Relaxed point defects in Sr4GeSiB4O14 (P-4)

Each is one defect in a periodic cell, named by the atoms that it adds and removes. Nearby atoms may have rearranged, and its site needn't be the most stable one. Unless it was free, the lattice is the bulk crystal's, which may come from another functional.

O in place of one Ge atom (B16Ge3O57Si4Sr16, charge -2), loosely relaxed in r2SCAN:
96
Lattice="-7.3191 -7.3191 0 7.3191 -7.3191 0 0 -7.3191 10.1774" pbc="T T T"
B 2.665 -8.319 0.124
B -4.664 -7.924 0.07
B 4.598 -6.477 0.075
B -2.616 -6.295 0.107
Si -3.598 -11.079 0.188
O 6.945 -7.676 0.352
O -3.507 -7.298 0.619
O 3.648 -7.433 0.67
O 3.072 -9.742 0.762
O 4.281 -5.189 0.786
O -3.176 -4.94 0.769
O 1.367 -7.903 0.944
O 5.861 -6.801 0.89
O -1.329 -6.628 0.931
O -5.581 -8.078 1.023
O 0.903 -12.058 1.216
O 1.008 -4.795 1.22
O -1.008 -9.812 1.266
O -1.09 -2.749 1.343
O -3.911 -10.275 1.509
Sr -6.096 -9.82 2.441
Sr 2.43 -13.495 2.467
Sr -1.259 -12.124 2.495
Sr 1.2 -9.834 2.454
Sr -1.242 -4.834 2.547
Sr -2.595 -8.537 2.584
Sr 4.828 -8.544 2.568
Sr 2.538 -6.1 2.556
O -2.578 -13.605 3.893
O 2.597 -8.358 3.878
O -4.805 -8.324 3.943
O -2.657 -6.285 3.902
O -0.61 -8.688 4.122
O 0.583 -5.946 4.09
O -0.625 -16.012 4.17
O 0.591 -13.246 4.153
O -4.964 -11.521 4.226
O 2.357 -11.502 4.195
O 4.936 -10.459 4.215
O -2.36 -10.432 4.256
O -0.008 -10.964 4.353
O -0.007 -3.65 4.35
B 0.965 -11.899 4.909
B -0.956 -10.001 4.917
B 6.355 -10.038 4.929
B 0.947 -4.604 4.893
Ge 0 -14.635 5.099
Si -3.675 -10.974 5.097
Si 3.646 -10.984 5.096
Ge -0.011 -7.307 5.07
B 2.677 -15.586 5.299
B -2.712 -13.669 5.269
B 4.57 -13.685 5.273
B 2.711 -8.258 5.25
O -3.656 -14.636 5.817
O 3.643 -14.643 5.859
O -1.376 -14.018 6.048
O -3.119 -12.272 5.953
O 4.167 -12.273 5.984
O -4.21 -9.681 5.972
O 3.122 -9.686 5.976
O 1.378 -7.906 6.007
O -1.395 -6.725 6.019
O 1.353 -15.218 6.094
O -6.326 -12.094 6.249
O -1.062 -17.251 6.298
O 1.055 -11.998 6.285
O -0.999 -9.847 6.297
Sr 1.186 -17.199 7.615
Sr -1.178 -12.066 7.581
Sr -2.499 -15.825 7.703
Sr -4.833 -13.357 7.71
Sr 2.506 -13.404 7.689
Sr 6.157 -12.199 7.652
Sr 1.242 -9.725 7.652
Sr -2.546 -8.553 7.711
O -4.493 -11.251 8.747
O -4.674 -15.58 8.928
O 2.481 -15.625 8.935
O 4.678 -13.698 8.875
O -2.449 -13.566 8.917
O 0.664 -20.376 9.153
O 0.595 -13.178 9.204
O -0.619 -15.97 9.256
O -2.179 -10.436 9.349
O -2.41 -17.708 9.435
O 2.412 -11.464 9.412
O -0.076 -18.233 9.519
O 0.115 -10.834 9.525
O -0.816 -8.604 9.565
B 1.001 -11.866 10.046
Si -3.595 -10.956 10.009
B 0.56 -19.407 10.068
B -1 -17.27 10.074
Ge 0.023 -14.576 10.156
B -0.968 -10.045 10.153

O in place of one Ge atom (B16Ge3O57Si4Sr16, charge -4), loosely relaxed in r2SCAN:
96
Lattice="-7.3191 -7.3191 0 7.3191 -7.3191 0 0 -7.3191 10.1774" pbc="T T T"
B -4.793 -7.9 0.141
B -2.666 -6.309 0.124
Si -3.65 -11.062 0.181
B 2.676 -8.311 0.161
B 4.679 -6.437 0.244
O 3.544 -7.365 0.724
O -3.626 -7.221 0.684
O -3.086 -4.909 0.749
O 3.172 -9.721 0.805
O -1.363 -6.727 0.933
O 4.176 -5.082 0.927
O 1.321 -7.998 0.978
O 5.792 -6.781 0.999
O -5.741 -8.028 1.062
O -1.006 -9.897 1.226
O 1.087 -11.921 1.306
O 1.044 -4.871 1.256
O -0.938 -2.712 1.277
O -3.976 -10.067 1.361
Sr -1.166 -12.246 2.375
Sr 4.938 -8.49 2.412
Sr 2.414 -13.496 2.532
Sr -6.05 -9.811 2.482
Sr 1.233 -9.829 2.517
Sr -2.56 -8.547 2.545
Sr -1.212 -4.835 2.479
Sr 2.58 -6.14 2.605
O -2.538 -13.603 3.937
O 2.656 -8.366 3.89
O -2.658 -6.283 3.869
O -4.765 -8.338 3.964
O -0.585 -8.672 4.091
O 0.612 -5.931 4.12
O -0.606 -16.001 4.176
O 0.606 -13.256 4.208
O -4.938 -11.489 4.195
O 2.35 -11.48 4.203
O -2.363 -10.415 4.238
O 4.944 -10.447 4.205
O -0.015 -3.651 4.338
O -0.026 -10.982 4.357
B 0.94 -11.896 4.947
B -0.969 -10.006 4.902
B 6.349 -10.02 4.912
B 0.975 -4.569 4.893
Ge -0.001 -14.64 5.144
Si -3.66 -10.956 5.098
Si 3.642 -10.962 5.084
Ge 0.004 -7.308 5.076
B 4.584 -13.695 5.244
B 2.723 -15.612 5.324
B -2.699 -13.668 5.295
B 2.735 -8.272 5.262
O -3.652 -14.629 5.849
O 3.674 -14.649 5.865
O -3.128 -12.259 5.96
O 4.139 -12.269 5.955
O -4.206 -9.677 5.986
O 3.136 -9.678 5.993
O 1.396 -7.923 5.989
O -1.392 -6.675 5.967
O 1.365 -15.228 6.118
O -1.373 -14.028 6.1
O -6.245 -11.992 6.244
O -1.06 -17.219 6.286
O 1.044 -11.984 6.317
O -1.013 -9.814 6.261
Sr 1.182 -17.203 7.628
Sr 5.996 -12.153 7.634
Sr -1.214 -12.039 7.612
Sr -2.534 -15.852 7.74
Sr -4.848 -13.386 7.716
Sr 2.51 -13.424 7.728
Sr 1.12 -9.655 7.758
Sr -2.391 -8.459 7.871
O 0.274 -6.351 8.346
O -2.82 -10.653 8.775
O -2.489 -13.636 8.933
O 2.486 -15.677 8.97
O -4.686 -15.607 9.01
O 4.615 -13.583 9.001
O -0.594 -16.083 9.214
O 0.638 -13.323 9.241
O 2.173 -18.813 9.323
O -0.641 -8.93 9.29
O -2.427 -17.764 9.401
O 2.364 -11.49 9.411
O -0.138 -18.44 9.495
O 0.024 -11.102 9.545
O 0.785 -20.709 9.7
B -1.009 -17.43 10.044
Si -3.745 -10.999 10.01
B 0.929 -19.305 10.086
B 1.003 -12.014 10.067
B -0.577 -9.93 10.143
Ge -0.002 -14.699 10.166

O in place of one Ge atom (B16Ge3O57Si4Sr16, charge +3, atomic moments summing to 0.9 μB), loosely relaxed in r2SCAN:
96
Lattice="-7.3191 -7.3191 0 7.3191 -7.3191 0 0 -7.3191 10.1774" pbc="T T T"
Ge 0.009 -7.318 0.003
B 4.151 -6.215 0.002
B 1.286 -11.896 0.121
Si 3.689 -10.958 0.122
O 0.023 -0.118 0.058
B 2.684 -8.323 0.172
B -2.628 -6.218 0.219
O -4.924 -7.366 0.639
O -4.304 -9.699 0.745
O 3.666 -7.302 0.7
O 4.092 -4.985 0.809
O 3.138 -9.647 0.918
O 1.384 -7.927 0.942
O -3.455 -7.305 0.922
O -1.36 -6.682 0.95
O -3.081 -4.928 0.961
O -0.763 -14.543 1.138
O -1.142 -10.011 1.188
O 1.074 -4.729 1.169
O -1.113 -2.778 1.261
O 1.301 -11.91 1.427
Sr -1.139 -12.263 2.424
Sr -6.18 -9.768 2.493
Sr 1.171 -9.749 2.612
Sr 4.79 -8.542 2.618
Sr -1.155 -4.899 2.627
Sr -2.485 -8.605 2.705
Sr 2.486 -6.125 2.655
Sr 2.621 -13.42 2.806
O -2.59 -13.597 3.876
O -4.723 -8.401 3.874
O 2.591 -8.345 3.905
O -2.524 -6.356 3.936
O -0.613 -16.037 4.108
O 0.587 -13.272 4.116
O -4.976 -11.514 4.219
O 2.328 -11.459 4.244
O -2.376 -10.504 4.22
O 4.959 -10.485 4.215
O -0.599 -8.72 4.185
O 0.584 -5.951 4.185
O -0.061 -11.02 4.345
O 0.027 -3.648 4.373
B 0.905 -11.94 4.898
B -1.009 -10.08 4.927
B 6.36 -10.037 4.903
B 0.968 -4.614 4.937
Ge -0.026 -14.651 5.056
Si -3.674 -11.004 5.094
Si 3.65 -10.979 5.1
Ge -0.018 -7.332 5.133
B 2.717 -15.645 5.254
B -2.734 -13.671 5.252
B 4.621 -13.734 5.299
B 2.711 -8.271 5.275
O 3.663 -14.688 5.82
O -3.693 -14.608 5.825
O 1.365 -15.247 5.99
O -1.396 -14.058 6.018
O -3.165 -12.294 5.978
O 4.137 -12.306 5.957
O -4.179 -9.695 5.961
O 3.154 -9.67 5.97
O 1.374 -7.923 6.066
O -1.394 -6.75 6.105
O -1.037 -17.221 6.273
O -6.289 -12.065 6.318
O 0.966 -12.075 6.267
O -1.094 -9.939 6.303
Sr 1.215 -17.14 7.472
Sr -1.248 -12.16 7.543
Sr 6.029 -12.087 7.494
Sr 1.151 -9.898 7.463
Sr -2.459 -15.813 7.582
Sr 2.397 -13.476 7.559
Sr -4.905 -13.498 7.71
Sr -2.491 -8.5 7.718
O -4.637 -15.881 8.785
O 4.526 -13.5 8.915
O 2.572 -15.74 8.985
O -2.672 -13.529 9.034
O 0.55 -13.253 9.214
O 2.303 -11.543 9.219
O -0.044 -18.113 9.292
O -2.426 -17.763 9.272
O -0.686 -16.016 9.283
O -0.503 -8.195 9.255
O 2.385 -18.873 9.447
O -2.342 -10.491 9.368
O -0.028 -10.947 9.455
O 0.081 -19.577 9.595
B -1.14 -17.294 10.005
B 0.968 -11.954 9.982
B -4.598 -15.887 10.092
Si 3.589 -11.016 10.068
B -1.103 -10.432 10.16

O in place of one Ge atom (B16Ge3O57Si4Sr16, charge -1, atomic moments summing to 0.9 μB), loosely relaxed in r2SCAN:
96
Lattice="-7.3191 -7.3191 0 7.3191 -7.3191 0 0 -7.3191 10.1774" pbc="T T T"
O 6.997 -7.501 0.009
Ge 0.009 -7.258 0.004
B 4.56 -6.485 0.037
B 2.665 -8.314 0.135
B -4.739 -7.9 0.086
B -2.65 -6.305 0.129
Si -3.566 -11.101 0.187
O 3.658 -7.409 0.685
O -3.584 -7.288 0.65
O 3.086 -9.727 0.777
O 5.972 -6.979 0.818
O 4.39 -5.207 0.763
O -3.171 -4.927 0.784
O -1.367 -6.655 0.95
O -5.69 -8.023 1.038
O 1.373 -7.895 0.951
O 0.893 -12.054 1.219
O 1.001 -4.805 1.239
O -1.009 -9.813 1.266
O -1.029 -2.669 1.337
O -3.903 -10.292 1.498
Sr 2.436 -13.464 2.519
Sr -1.245 -12.126 2.531
Sr -6.063 -9.836 2.476
Sr 1.195 -9.82 2.47
Sr 4.788 -8.562 2.613
Sr -2.582 -8.536 2.59
Sr 2.534 -6.102 2.578
Sr -1.233 -4.837 2.552
O -2.574 -13.623 3.888
O 2.584 -8.359 3.885
O -4.796 -8.316 3.929
O -2.648 -6.276 3.908
O -0.615 -8.69 4.135
O 0.576 -5.944 4.103
O -0.628 -16.018 4.171
O 0.579 -13.244 4.159
O -4.966 -11.526 4.229
O 2.351 -11.505 4.207
O 4.931 -10.471 4.217
O -2.36 -10.441 4.25
O -0.005 -10.961 4.36
O -0.008 -3.65 4.357
B 0.958 -11.902 4.919
B -0.96 -10.006 4.921
B 6.358 -10.035 4.934
B 0.943 -4.608 4.901
Ge -0.008 -14.637 5.1
Si -3.674 -10.979 5.094
Si 3.641 -10.986 5.103
Ge -0.015 -7.308 5.082
B 2.675 -15.583 5.287
B -2.711 -13.678 5.27
B 4.573 -13.684 5.278
B 2.702 -8.261 5.258
O -3.661 -14.64 5.817
O 3.636 -14.64 5.852
O -3.118 -12.278 5.948
O 4.161 -12.272 5.995
O -4.213 -9.683 5.958
O 3.121 -9.686 5.979
O 1.375 -7.906 6.017
O -1.403 -6.728 6.028
O 1.353 -15.223 6.082
O -1.385 -14.028 6.053
O -1.067 -17.245 6.303
O -6.329 -12.086 6.259
O 1.043 -12.008 6.295
O -1.01 -9.866 6.302
Sr 1.197 -17.189 7.612
Sr 6.149 -12.18 7.628
Sr -1.186 -12.083 7.588
Sr 1.232 -9.753 7.626
Sr -2.525 -15.829 7.712
Sr 2.481 -13.413 7.678
Sr -4.82 -13.349 7.688
Sr -2.584 -8.594 7.669
O -4.456 -11.233 8.746
O 2.493 -15.62 8.949
O 4.687 -13.727 8.859
O -2.483 -13.581 8.94
O -4.741 -15.572 8.958
O 0.678 -20.336 9.149
O 0.585 -13.183 9.227
O -0.627 -15.962 9.263
O -2.403 -17.71 9.426
O 2.433 -11.518 9.441
O -2.148 -10.413 9.392
O -0.743 -8.549 9.412
O -0.062 -18.214 9.516
O 0.138 -10.841 9.54
Si -3.585 -10.941 10.025
B 0.567 -19.365 10.076
B -0.998 -17.255 10.073
B 1.024 -11.896 10.063
B -0.939 -10.117 10.169

O in place of one Ge atom (B16Ge3O57Si4Sr16, charge -3, atomic moments summing to 0.9 μB), loosely relaxed in r2SCAN:
96
Lattice="-7.3191 -7.3191 0 7.3191 -7.3191 0 0 -7.3191 10.1774" pbc="T T T"
B 2.702 -8.322 0.146
B -4.762 -7.902 0.132
B -2.64 -6.322 0.122
Si -3.645 -11.061 0.177
B 4.701 -6.424 0.196
O 3.634 -7.406 0.697
O -3.606 -7.233 0.684
O 3.131 -9.755 0.763
O -3.067 -4.915 0.752
O -1.345 -6.724 0.928
O 4.185 -5.108 0.88
O -5.727 -8.028 1.04
O 1.369 -7.964 0.972
O 5.866 -6.739 0.954
O -1.008 -9.859 1.234
O 1.05 -4.861 1.249
O -0.932 -2.695 1.271
O 1.004 -11.922 1.372
O -3.958 -10.098 1.386
Sr -1.22 -12.186 2.436
Sr 4.959 -8.485 2.432
Sr 2.417 -13.506 2.548
Sr -6.043 -9.807 2.482
Sr 1.217 -9.798 2.539
Sr -1.194 -4.838 2.481
Sr -2.561 -8.53 2.559
Sr 2.574 -6.149 2.585
O -2.538 -13.621 3.918
O 2.653 -8.362 3.894
O -2.648 -6.276 3.875
O -4.773 -8.329 3.962
O -0.584 -8.67 4.104
O 0.615 -5.933 4.121
O -0.591 -16.005 4.175
O 0.607 -13.251 4.205
O -4.944 -11.503 4.211
O 2.353 -11.475 4.199
O -2.362 -10.42 4.233
O 4.948 -10.434 4.206
O -0.01 -3.656 4.348
O -0.023 -10.977 4.362
B 0.946 -11.895 4.944
B -0.961 -10.003 4.907
B 6.361 -10.017 4.913
B 0.971 -4.585 4.895
Ge 0.014 -14.64 5.139
Si -3.657 -10.96 5.095
Si 3.643 -10.955 5.078
Ge 0.005 -7.303 5.083
B 4.587 -13.691 5.247
B 2.716 -15.602 5.321
B -2.681 -13.682 5.28
B 2.745 -8.278 5.265
O -3.631 -14.641 5.84
O 3.672 -14.644 5.859
O -3.12 -12.269 5.946
O 4.142 -12.259 5.952
O -4.206 -9.681 5.979
O 3.132 -9.673 5.99
O 1.402 -7.898 6.01
O -1.388 -6.674 5.985
O 1.372 -15.234 6.123
O -1.364 -14.026 6.084
O -1.044 -17.215 6.29
O -6.267 -12.026 6.26
O 1.05 -11.982 6.314
O -1.011 -9.82 6.266
Sr 1.213 -17.217 7.638
Sr -4.773 -13.373 7.646
Sr 6.008 -12.11 7.589
Sr -1.212 -12.041 7.607
Sr -2.514 -15.84 7.735
Sr 2.521 -13.416 7.712
Sr 1.131 -9.666 7.749
Sr -2.453 -8.503 7.828
O -7.03 -13.643 8.473
O -2.967 -10.724 8.693
O -2.48 -13.64 8.928
O 2.485 -15.662 8.96
O -4.692 -15.549 8.983
O 4.672 -13.586 8.962
O -0.578 -16.074 9.223
O 0.645 -13.307 9.236
O -0.689 -8.936 9.257
O 2.118 -19.006 9.414
O -2.427 -17.742 9.404
O 2.37 -11.473 9.403
O -0.14 -18.413 9.52
O 0.024 -11.087 9.54
O 0.521 -20.749 9.803
Si -3.785 -11.059 10.004
B -1.019 -17.383 10.054
B 1.003 -12.005 10.062
B -0.583 -9.921 10.136
B 0.847 -19.268 10.175
Ge 0.023 -14.686 10.169

Sr in place of one O atom (B16Ge4O55Si4Sr17, charge +2), loosely relaxed in r2SCAN:
96
Lattice="-7.3191 -7.3191 0 7.3191 -7.3191 0 0 -7.3191 10.1774" pbc="T T T"
Si -3.654 -10.981 0.026
Ge 0.029 -7.364 0.039
B 2.737 -8.304 0.15
B 4.627 -6.434 0.13
B -4.592 -8.313 0.216
B -2.708 -6.438 0.227
O 3.667 -7.338 0.708
O -3.627 -7.386 0.807
O -4.182 -9.702 0.921
O 3.174 -9.715 0.863
O 1.424 -7.945 0.949
O 5.957 -6.761 0.903
O -3.133 -4.995 0.856
O 4.185 -4.988 0.851
O -5.934 -7.925 0.964
O -1.361 -6.749 0.963
O 1.06 -12.055 1.171
O -0.994 -9.855 1.186
O 1.08 -4.729 1.225
O -0.993 -2.601 1.182
Sr -1.169 -12.072 2.197
Sr 2.52 -13.412 2.501
Sr -6.129 -9.849 2.5
Sr 1.268 -9.83 2.461
Sr 4.831 -8.585 2.474
Sr -1.216 -4.826 2.488
Sr 2.54 -6.109 2.618
Sr -2.417 -8.554 2.658
O -2.444 -13.735 3.861
O -2.885 -10.576 3.921
O 2.641 -8.388 3.88
O -2.645 -6.288 3.884
O -0.288 -8.483 4.04
O 0.522 -5.882 4.04
O -0.654 -16.023 4.103
O 1.998 -15.313 4.084
O 0.571 -13.057 4.128
O 2.426 -11.529 4.221
O 4.924 -10.422 4.175
O -5.157 -11.558 4.319
O -0.084 -3.644 4.356
B -0.295 -9.682 4.77
Ge 0.265 -14.739 4.906
B 1.308 -12.053 4.923
B 6.308 -10.029 4.907
B 0.841 -4.631 4.882
B -2.447 -14.262 5.1
Si 3.72 -10.946 5.123
Si -3.945 -10.835 5.118
Sr -1.33 -11.866 5.155
B 2.717 -8.321 5.245
Ge 0.072 -7.127 5.181
B 4.581 -13.662 5.256
B 2.53 -15.424 5.428
O -3.532 -14.739 5.78
O 3.608 -14.568 5.833
O -4.434 -9.459 5.847
O -1.267 -14.195 5.91
O 4.194 -12.247 5.981
O 3.1 -9.693 5.976
O 1.479 -7.83 6.038
O -1.433 -6.746 6.033
O -0.734 -9.664 6.06
O 1.058 -12 6.24
O -1.103 -17.232 6.277
O 1.311 -15.041 6.302
O -6.48 -12.234 6.258
O -3.347 -11.685 6.371
Sr 1.157 -17.151 7.604
Sr -4.778 -13.395 7.62
Sr 6.083 -12.156 7.61
Sr 1.245 -9.787 7.634
Sr -2.5 -8.608 7.592
Sr -2.517 -15.901 7.739
Sr 2.557 -13.431 7.78
Sr -1.229 -12.305 7.948
O 4.755 -13.679 8.945
O -4.716 -15.686 9.022
O 2.612 -15.722 8.962
O -2.618 -13.722 9.025
O 0.633 -20.593 9.206
O -0.568 -16.031 9.219
O -0.589 -8.727 9.201
O 2.36 -18.831 9.282
O -2.357 -17.773 9.33
O 0.618 -13.281 9.281
O 2.372 -11.495 9.316
O -2.335 -10.503 9.286
O -0.011 -18.326 9.45
O 0.04 -10.989 9.458
B 0.989 -19.259 9.968
B -0.936 -17.337 9.988
B 1.01 -11.923 10.04
B -0.918 -10.032 9.997
Ge 0.035 -7.344 10.138
Si -3.651 -11.009 10.156

Sr in place of one O atom (B16Ge4O55Si4Sr17, charge +3, atomic moments summing to 0.7 μB), loosely relaxed in r2SCAN:
96
Lattice="-7.3191 -7.3191 0 7.3191 -7.3191 0 0 -7.3191 10.1774" pbc="T T T"
Si 3.62 -11.006 0
Ge -0.002 -7.352 0.01
B 4.577 -6.425 0.124
B -4.647 -8.295 0.201
B 2.677 -8.284 0.167
B -2.767 -6.415 0.223
O 3.658 -7.367 0.711
O -3.724 -7.327 0.791
O 4.131 -4.998 0.847
O -4.179 -9.706 0.912
O 3.1 -9.717 0.872
O -1.406 -6.764 0.948
O 5.925 -6.79 0.865
O -3.151 -4.99 0.864
O -5.967 -7.944 0.959
O 1.378 -7.908 0.965
O 1.079 -12.1 1.094
O -1.023 -9.873 1.177
O 1.069 -4.767 1.215
O -0.996 -2.609 1.212
Sr -1.147 -12.12 2.07
Sr 1.222 -9.84 2.416
Sr 2.467 -13.367 2.542
Sr -6.121 -9.874 2.473
Sr 4.829 -8.627 2.495
Sr -2.509 -8.494 2.485
Sr -1.182 -4.857 2.489
Sr 2.562 -6.142 2.585
O 0.54 -11.824 3.734
O -2.402 -13.725 3.886
O 2.597 -8.449 3.87
O -2.59 -6.335 3.892
O -0.591 -16.158 4.1
O 2.147 -15.38 4.058
O 0.653 -5.98 4.09
O -4.887 -11.526 4.241
O 2.707 -11.427 4.152
O 5.089 -10.497 4.179
O -0.645 -8.673 4.159
O 0.068 -3.726 4.345
O -2.475 -10.22 4.357
B 1.47 -11.708 4.734
Ge 0.268 -14.816 4.848
B 6.408 -10.112 4.889
B 0.977 -4.661 4.903
B -1.394 -9.498 5.007
B -2.477 -14.286 5.116
Ge 0.075 -7.273 5.119
Si 3.906 -10.952 5.174
B 2.715 -8.381 5.234
B 4.63 -13.698 5.264
Sr -1.093 -12.086 5.255
Si -3.838 -10.847 5.275
B 2.581 -15.448 5.436
O -3.606 -14.73 5.744
O 3.664 -14.606 5.856
O -1.326 -14.319 5.961
O 4.283 -12.301 6.001
O 3.203 -9.714 5.991
O -4.393 -9.495 5.951
O 1.431 -7.988 6.007
O -1.355 -6.801 6.036
O 1.207 -11.873 6.05
O -1.055 -17.33 6.268
O 1.34 -15.078 6.255
O -6.276 -12.151 6.263
O -1.047 -9.795 6.252
O -3.233 -11.822 6.383
Sr 1.128 -17.141 7.612
Sr -4.787 -13.466 7.635
Sr 6.159 -12.201 7.596
Sr 1.22 -9.813 7.642
Sr -2.506 -15.932 7.709
Sr 2.512 -13.382 7.71
Sr -2.591 -8.521 7.793
Sr -1.358 -12.237 8.058
O 4.691 -13.629 8.941
O -4.749 -15.707 9.011
O 2.529 -15.678 8.983
O -2.671 -13.743 9.024
O 2.359 -18.838 9.24
O -0.593 -16.041 9.221
O -6.707 -13.298 9.154
O 0.579 -13.273 9.245
O -0.599 -8.74 9.213
O -2.366 -17.797 9.317
O 2.341 -11.496 9.297
O -2.376 -10.47 9.339
O -0.024 -18.337 9.435
O 0.018 -10.986 9.479
B 0.994 -19.275 9.909
B -0.959 -17.351 9.971
B 0.985 -11.938 10.033
B -0.927 -10.026 10.03
Ge 0.026 -7.347 10.122
Si 3.64 -10.989 10.176

Sr in place of one O atom (B16Ge4O55Si4Sr17, charge +1, atomic moments summing to 0.6 μB), loosely relaxed in r2SCAN:
96
Lattice="-7.3191 -7.3191 0 7.3191 -7.3191 0 0 -7.3191 10.1774" pbc="T T T"
Si 3.611 -11.015 0.001
Ge -0.018 -7.341 0.047
B 4.556 -6.445 0.115
B -4.615 -8.314 0.233
B 2.676 -8.309 0.166
B -2.758 -6.44 0.273
O 3.66 -7.397 0.719
O 4.109 -5.014 0.82
O -4.218 -9.72 0.896
O 3.088 -9.727 0.875
O -3.681 -7.376 0.854
O 5.914 -6.762 0.856
O -3.188 -4.992 0.887
O -5.969 -7.935 0.959
O 1.382 -7.907 0.965
O -1.403 -6.745 0.991
O 1.051 -12.099 1.085
O -1.015 -9.847 1.185
O 1.069 -4.748 1.203
O -1.01 -2.598 1.202
Sr -1.219 -12.084 2.12
Sr -6.113 -9.853 2.523
Sr 1.205 -9.804 2.485
Sr -1.229 -4.822 2.509
Sr 2.419 -13.405 2.597
Sr 4.841 -8.61 2.561
Sr 2.565 -6.14 2.589
Sr -2.517 -8.541 2.72
O 0.591 -11.847 3.676
O -2.447 -13.75 3.922
O -2.749 -10.676 3.943
O 2.632 -8.414 3.907
O -4.834 -8.256 3.89
O -2.597 -6.261 3.936
O 0.559 -5.943 3.906
O -0.609 -16.145 4.193
O 2.707 -11.388 4.167
O 5.064 -10.466 4.244
O -0.423 -8.399 4.238
O -5.057 -11.646 4.341
O 0.031 -3.703 4.387
Ge 0.218 -14.628 4.71
B 1.455 -11.707 4.712
B 0.916 -4.728 4.774
B 6.399 -10.067 4.938
B -0.577 -9.48 5.03
Si -3.824 -10.926 5.132
B -2.483 -14.231 5.188
Sr -1.142 -11.948 5.156
Si 3.874 -10.935 5.216
B 2.629 -15.541 5.292
B 4.615 -13.718 5.295
B 2.71 -8.335 5.274
Ge 0.147 -6.947 5.303
O -3.613 -14.707 5.808
O 3.629 -14.608 5.836
O -4.3 -9.561 5.889
O 1.353 -15.195 6.043
O -1.36 -14.205 6.042
O 1.19 -11.871 6.034
O 3.19 -9.687 6.032
O 4.207 -12.26 6.08
O 1.45 -7.938 6.058
O -1.435 -6.771 6.095
O 0.814 -5.251 6.128
O -1.044 -17.352 6.335
O -0.875 -9.708 6.302
O -3.27 -11.837 6.354
Sr 1.151 -17.104 7.553
Sr 2.442 -13.437 7.635
Sr -2.474 -15.9 7.712
Sr -4.756 -13.461 7.667
Sr 6.068 -12.186 7.655
Sr 1.258 -9.813 7.668
Sr -2.581 -8.568 7.689
Sr -1.357 -12.269 7.987
O 4.639 -13.676 8.93
O -4.717 -15.678 9.032
O 2.525 -15.703 8.978
O 0.582 -20.609 9.14
O -2.66 -13.734 9.07
O 2.349 -18.833 9.23
O -0.586 -16.02 9.229
O -0.611 -8.732 9.214
O -2.378 -17.795 9.326
O 0.564 -13.277 9.252
O 2.339 -11.512 9.272
O -2.387 -10.486 9.334
O -0.014 -18.3 9.417
O 0.002 -10.99 9.462
B 0.974 -19.258 9.913
B -0.942 -17.322 9.99
B 0.975 -11.935 10.023
B -0.939 -10.023 10.019
Ge 0.018 -7.341 10.131
Si 3.623 -10.994 10.172

Si in place of one O atom (B16Ge4O55Si5Sr16, charge +2), loosely relaxed in r2SCAN:
96
Lattice="-7.3191 -7.3191 0 7.3191 -7.3191 0 0 -7.3191 10.1774" pbc="T T T"
Ge 0.029 -7.302 0.032
B 4.199 -6.215 0.056
B -4.528 -8.271 0.175
B 2.679 -8.338 0.186
B -2.683 -6.369 0.189
O 3.734 -7.346 0.728
O -3.595 -7.33 0.756
O -4.081 -9.7 0.922
O 3.057 -9.714 0.85
O -5.827 -7.923 0.892
O -3.193 -4.955 0.872
O 4.078 -5.003 0.867
O -0.657 -10.592 1.033
O 1.406 -7.903 0.996
O -1.346 -6.725 0.996
O -0.581 -13.476 1.102
Si 0.458 -12.013 1.18
O 1.043 -4.734 1.199
O -1.057 -2.58 1.238
Sr -6.115 -9.821 2.475
Sr -1.216 -4.799 2.504
Sr 4.79 -8.582 2.624
Sr -2.487 -8.493 2.626
Sr 2.442 -6.155 2.628
Sr 2.544 -13.475 2.729
Sr 1.242 -9.718 2.727
Sr -1.56 -12.146 2.945
O -2.672 -13.802 3.95
O -4.713 -8.371 3.876
O -2.581 -6.305 3.881
O 2.624 -8.348 3.967
O -0.603 -16.016 4.116
O 0.576 -5.928 4.141
O 0.534 -13.225 4.176
O -4.943 -11.488 4.174
O 2.323 -11.481 4.237
O 4.932 -10.466 4.214
O -0.585 -8.671 4.165
O -2.411 -10.349 4.281
O -0.003 -3.647 4.344
O -0.06 -10.947 4.426
B 0.91 -11.906 4.947
B 6.359 -10.018 4.898
B 0.951 -4.594 4.896
B -0.965 -9.963 4.989
Ge -0.03 -14.641 5.08
Si -3.702 -10.959 5.121
Si 3.636 -10.98 5.1
Ge 0.018 -7.295 5.126
B 2.716 -15.591 5.249
B -2.714 -13.791 5.322
B 4.599 -13.703 5.252
B 2.729 -8.314 5.341
O 3.657 -14.648 5.81
O -3.623 -14.717 5.918
O -3.128 -12.275 5.936
O 4.143 -12.302 5.939
O 1.383 -15.189 5.994
O -4.206 -9.662 5.983
O 3.125 -9.707 6.013
O -1.403 -6.752 6.031
O -1.387 -14.048 6.065
O 1.391 -7.905 6.07
O -1.043 -17.194 6.263
O -6.254 -12.038 6.256
O 0.999 -12.015 6.315
O -1.046 -9.826 6.346
Sr 6.07 -12.146 7.415
Sr 1.219 -17.073 7.454
Sr -4.712 -13.441 7.585
Sr 2.425 -13.42 7.605
Sr -1.207 -12.103 7.596
Sr 1.2 -9.797 7.615
Sr -2.45 -15.859 7.741
Sr -2.538 -8.486 7.714
O -6.678 -13.338 8.89
O 0.034 -18.331 9.015
O -4.638 -15.712 8.985
O 2.533 -15.655 9.001
O -2.522 -13.608 9.006
O 4.597 -13.505 8.971
O -4.897 -11.502 9.124
O 0.579 -13.245 9.233
O -2.307 -17.85 9.328
O 2.36 -11.475 9.281
O -2.362 -10.429 9.32
O -0.669 -8.617 9.321
O -0.61 -16.096 9.415
B 1.014 -19.298 9.504
O -0.002 -10.929 9.474
B -0.87 -17.538 9.82
B 0.935 -11.902 10.016
Ge -7.152 -14.592 10.09
Si -3.673 -10.99 10.14
B -0.98 -10.012 10.05
Si 3.648 -10.965 10.156
